Relaxed surfaces of FeTaO4 (P2/c)

Miller indices refer to the conventional cell with roughly a = 4.7 Å, b = 5.6 Å, c = 5.0 Å, beta = 90.2°. A slab's termination, or an adsorbate's site, needn't be the most stable one. Unless it was free, the lattice is the bulk crystal's, which may come from another functional.

A (010) slab (8 Fe, 32 O and 8 Ta atoms), relaxed in r2SCAN:
48
Lattice="5.0014 0 0 -0.033 9.3 0 0 0 24.8476" pbc="T T F"
O 2.723 1.179 7.463
O 4.763 3.471 7.463
O 2.706 5.829 7.463
O 4.746 8.121 7.463
Fe 1.242 2.325 7.952
Fe 1.226 6.975 7.952
Ta 3.751 0 8.511
Ta 3.734 4.65 8.511
O 0.342 1.065 9.008
O 2.142 3.585 9.008
O 0.326 5.715 9.008
O 2.125 8.235 9.008
O 2.874 1.043 10.235
O 4.611 3.607 10.235
O 2.858 5.693 10.235
O 4.595 8.257 10.235
Ta 1.25 0 10.657
Ta 1.234 4.65 10.657
Fe 3.743 2.325 11.448
Fe 3.726 6.975 11.448
O 0.411 1.249 11.789
O 2.074 3.401 11.789
O 0.394 5.899 11.789
O 2.057 8.051 11.789
O 2.911 1.249 13.059
O 4.574 3.401 13.059
O 2.895 5.899 13.059
O 4.558 8.051 13.059
Fe 1.242 2.325 13.4
Fe 1.226 6.975 13.4
Ta 3.751 0 14.191
Ta 3.735 4.65 14.191
O 0.374 1.043 14.612
O 2.111 3.607 14.612
O 0.357 5.693 14.612
O 2.094 8.257 14.612
O 2.843 1.065 15.84
O 4.642 3.585 15.84
O 2.827 5.715 15.84
O 4.626 8.235 15.84
Ta 1.25 0 16.337
Ta 1.234 4.65 16.337
Fe 3.743 2.325 16.895
Fe 3.726 6.975 16.895
O 0.222 1.179 17.385
O 2.262 3.471 17.385
O 0.206 5.829 17.385
O 2.245 8.121 17.385

A (11-1) slab (16 Fe, 64 O and 16 Ta atoms), relaxed in r2SCAN:
96
Lattice="7.5284 0 0 0.8614 11.9481 0 0 0 26.0521" pbc="T T F"
O 5.623 5.179 7.531
O 2.289 11.153 7.531
O 6.689 2.812 7.823
O 3.355 8.786 7.823
O 2.823 5.964 7.857
O 7.018 11.938 7.857
Fe 5.324 1.633 8.414
O 3.902 3.121 8.415
Fe 1.991 7.607 8.414
O 8.097 9.095 8.415
O 3.528 0.494 8.509
O 7.723 6.468 8.51
Ta 7.203 4.471 8.553
Ta 3.869 10.445 8.553
Ta 4.16 5.041 8.689
Ta 0.827 11.015 8.689
Fe 2.376 1.968 9.043
Fe 6.571 7.942 9.043
O 1.345 3.712 9.239
O 5.54 9.686 9.239
O 0.747 0.896 9.54
O 4.942 6.87 9.54
O 6.058 4.417 9.993
O 2.724 10.391 9.993
O 5.641 1.548 10.349
O 2.308 7.522 10.349
O 3.434 5.085 10.612
O 7.629 11.059 10.612
O 2.912 2.21 10.89
O 7.107 8.184 10.89
Ta 7.459 0.967 11.313
Fe 1.97 3.977 11.252
Ta 4.125 6.941 11.313
Fe 6.165 9.951 11.253
O 0.651 5.459 11.449
O 4.846 11.433 11.449
O 0.248 2.821 11.634
O 4.443 8.795 11.634
Ta 4.346 1.304 11.812
Ta 1.013 7.279 11.812
Fe 6.472 4.31 11.899
Fe 3.139 10.284 11.899
O 1.333 0.112 12.257
O 5.528 6.086 12.257
O 4.948 3.244 12.487
O 1.614 9.218 12.487
O 6.094 0.803 12.789
O 2.761 6.777 12.789
O 2.318 3.891 13.263
O 6.513 9.865 13.264
O 3.464 1.449 13.565
O 7.659 7.423 13.565
O 7.079 4.582 13.795
O 3.745 10.556 13.795
Fe 1.94 0.384 14.153
Ta 4.065 3.389 14.24
Fe 6.135 6.358 14.153
Ta 0.732 9.363 14.24
O 0.635 1.873 14.418
O 4.83 7.847 14.418
O 4.427 5.209 14.603
O 1.094 11.183 14.603
Ta 0.953 3.727 14.739
Ta 5.148 9.701 14.74
Fe 6.442 0.717 14.8
Fe 3.108 6.691 14.8
O 5.5 2.484 15.162
O 2.166 8.458 15.162
O 1.644 5.583 15.441
O 5.839 11.557 15.441
O 2.771 3.146 15.703
O 6.966 9.12 15.703
O 2.354 0.277 16.059
O 6.549 6.251 16.059
O 7.665 3.798 16.512
O 4.332 9.772 16.512
O 7.067 0.981 16.814
O 3.733 6.956 16.813
Fe 6.036 2.726 17.009
Fe 2.702 8.7 17.009
Ta 0.918 5.626 17.363
Ta 5.113 11.6 17.363
Ta 1.209 0.222 17.499
O 4.884 4.2 17.543
Ta 5.404 6.196 17.499
O 1.55 10.174 17.543
O 4.51 1.573 17.637
Fe 3.088 3.06 17.638
O 1.176 7.547 17.637
Fe 7.282 9.034 17.638
O 1.723 1.882 18.229
O 2.256 4.704 18.195
O 5.918 7.856 18.23
O 6.451 10.678 18.195
O 6.984 5.489 18.521
O 3.65 11.463 18.521

A (011) slab (12 Fe, 48 O and 12 Ta atoms), relaxed in r2SCAN:
72
Lattice="7.5284 0 0 -0.0219 9.3 0 0 0 25.8519" pbc="T T F"
O 4.2 1.04 7.525
O 4.189 5.69 7.525
O 6.934 3.504 7.921
O 6.923 8.154 7.921
Fe 5.507 2.285 7.988
Fe 5.496 6.935 7.988
O 1.486 0.786 8.299
O 1.475 5.436 8.299
Ta 3.226 0.193 8.912
Ta 3.215 4.843 8.912
O 4.463 3.38 9.09
O 4.452 8.03 9.09
Ta 0.109 4.521 9.304
Ta 0.098 9.171 9.304
O 6.264 1.255 9.392
O 6.253 5.905 9.392
O 1.828 3.526 9.838
O 1.817 8.176 9.838
O 3.552 1.258 10.366
O 3.541 5.908 10.366
Fe 5.299 2.353 10.875
O 6.777 3.598 10.888
Fe 5.288 7.003 10.876
O 6.767 8.248 10.888
O 0.766 1.032 11.147
O 0.756 5.682 11.147
Fe 2.182 2.37 11.363
Fe 2.171 7.02 11.363
O 3.949 3.416 11.84
O 3.938 8.067 11.84
O 5.647 1.053 12.245
O 5.636 5.703 12.245
Ta 7.469 0.026 12.584
Ta 7.458 4.676 12.584
O 1.317 3.404 12.792
O 1.306 8.054 12.792
O 2.878 1.256 13.06
O 2.867 5.906 13.06
Ta 4.255 4.634 13.268
Ta 4.244 9.284 13.268
O 6.076 3.607 13.607
O 6.065 8.257 13.607
O 0.246 1.243 14.012
O 0.235 5.893 14.012
Fe 2.013 2.29 14.489
Fe 2.002 6.94 14.489
O 3.428 3.628 14.705
O 3.417 8.278 14.705
O 4.946 1.062 14.964
Fe 6.424 2.307 14.976
O 4.935 5.712 14.964
Fe 6.413 6.957 14.976
O 0.643 3.402 15.486
O 0.632 8.052 15.486
O 2.367 1.134 16.014
O 2.356 5.784 16.014
Ta 4.086 0.139 16.548
O 5.459 3.405 16.46
Ta 4.075 4.789 16.548
O 5.448 8.055 16.46
O 7.261 1.28 16.762
O 7.25 5.93 16.762
Ta 0.969 4.467 16.94
Ta 0.958 9.117 16.94
O 2.709 3.874 17.553
O 2.698 8.524 17.553
O 4.79 1.156 17.93
Fe 6.217 2.375 17.864
O 4.779 5.806 17.93
Fe 6.206 7.025 17.864
O -0.005 3.62 18.327
O -0.016 8.269 18.327
